Relaxed structures from a DFT study of the reaction Sn (adatom) + Sb (top layer) → Sn (top layer) + Sb (adatom) (incorporation of an adatom) on clean Si(001)-2×1, with its top layer of Sb

They can include metastable forms, forms that only their symmetry keeps from distorting, and reference structures, such as a clean host or a free molecule. Many lattices were held, and may come from another functional. Learned potentials proposed many of the starting structures, and made any amorphous part.

A slab (32 H, 16 Sb, 96 Si and 1 Sn atoms), relaxed in r2SCAN+rVV10 with the first 64 atoms held:
145
Lattice="15.3748 0 0 0 15.3748 0 0 0 25" pbc="T T F"
H 1.922 0.789 6
H 5.766 0.789 6
H 9.609 0.789 6
H 13.453 0.789 6
H 1.922 3.055 6
H 5.766 3.055 6
H 9.609 3.055 6
H 13.453 3.055 6
H 1.922 4.633 6
H 5.766 4.633 6
H 9.609 4.633 6
H 13.453 4.633 6
H 1.922 6.899 6
H 5.766 6.899 6
H 9.609 6.899 6
H 13.453 6.899 6
H 1.922 8.476 6
H 5.766 8.476 6
H 9.609 8.476 6
H 13.453 8.476 6
H 1.922 10.742 6
H 5.766 10.742 6
H 9.609 10.742 6
H 13.453 10.742 6
H 1.922 12.32 6
H 5.766 12.32 6
H 9.609 12.32 6
H 13.453 12.32 6
H 1.922 14.586 6
H 5.766 14.586 6
H 9.609 14.586 6
H 13.453 14.586 6
Si 1.922 1.922 6.968
Si 5.766 1.922 6.968
Si 9.609 1.922 6.968
Si 13.453 1.922 6.968
Si 1.922 5.766 6.968
Si 5.766 5.766 6.968
Si 9.609 5.766 6.968
Si 13.453 5.766 6.968
Si 1.922 9.609 6.968
Si 5.766 9.609 6.968
Si 9.609 9.609 6.968
Si 13.453 9.609 6.968
Si 1.922 13.453 6.968
Si 5.766 13.453 6.968
Si 9.609 13.453 6.968
Si 13.453 13.453 6.968
Si 0 1.922 8.327
Si 3.844 1.922 8.327
Si 7.687 1.922 8.327
Si 11.531 1.922 8.327
Si 0 5.766 8.327
Si 3.844 5.766 8.327
Si 7.687 5.766 8.327
Si 11.531 5.766 8.327
Si 0 9.609 8.327
Si 3.844 9.609 8.327
Si 7.687 9.609 8.327
Si 11.531 9.609 8.327
Si 0 13.453 8.327
Si 3.844 13.453 8.327
Si 7.687 13.453 8.327
Si 11.531 13.453 8.327
Si 3.873 0 9.683
Si 7.663 0 9.685
Si 11.557 0 9.685
Si 15.345 0 9.683
Si 3.868 3.842 9.678
Si 7.659 3.844 9.68
Si 11.563 3.843 9.676
Si 15.352 3.841 9.676
Si 3.873 7.687 9.686
Si 7.663 7.687 9.688
Si 11.55 7.687 9.692
Si 15.342 7.687 9.685
Si 3.868 11.534 9.677
Si 7.659 11.531 9.68
Si 11.562 11.532 9.676
Si 15.352 11.534 9.676
Si 1.922 0 10.965
Si 9.611 -0.001 10.977
Si 1.922 3.843 10.966
Si 9.615 3.843 10.957
Si 1.92 7.687 10.967
Si 9.602 7.688 10.996
Si 1.922 11.532 10.965
Si 9.614 11.531 10.957
Si 5.768 0 11.113
Si 13.451 -0.001 11.114
Si 5.759 3.834 11.101
Si 13.461 3.833 11.096
Si 5.772 7.688 11.116
Si 13.446 7.687 11.118
Si 5.759 11.541 11.1
Si 13.461 11.542 11.096
Si 1.923 1.921 12.285
Si 9.613 1.929 12.29
Si 9.605 5.749 12.306
Si 1.917 5.765 12.285
Si 1.917 9.61 12.284
Si 9.605 9.626 12.306
Si 9.614 13.445 12.291
Si 1.923 13.454 12.285
Si 5.769 1.921 12.51
Si 13.452 1.923 12.508
Si 5.754 5.749 12.496
Si 13.455 5.743 12.494
Si 5.754 9.626 12.494
Si 13.455 9.632 12.494
Si 5.769 13.453 12.51
Si 13.451 13.451 12.509
Si 0.109 1.922 13.734
Si 3.737 1.921 13.736
Si 7.799 1.927 13.743
Si 11.426 1.94 13.746
Si 7.766 5.657 13.745
Si 11.438 5.706 13.744
Si 0.103 5.761 13.735
Si 3.732 5.76 13.733
Si 0.103 9.615 13.735
Si 3.732 9.614 13.733
Si 7.765 9.718 13.744
Si 11.438 9.667 13.744
Si 7.799 13.446 13.744
Si 11.426 13.431 13.748
Si 0.108 13.453 13.734
Si 3.737 13.453 13.735
Sn 8.256 7.689 15.212
Sb 0.443 0 15.425
Sb 3.401 0 15.426
Sb 8.135 -0.001 15.417
Sb 11.092 -0.001 15.418
Sb 0.441 3.842 15.428
Sb 3.398 3.842 15.427
Sb 0.437 7.688 15.424
Sb 3.408 7.688 15.416
Sb 11.576 7.686 15.381
Sb 0.441 11.533 15.427
Sb 3.398 11.532 15.427
Sb 8.135 3.804 15.487
Sb 11.077 3.836 15.483
Sb 11.075 11.535 15.486
Sb 8.135 11.568 15.488
Sb 9.694 7.704 17.489
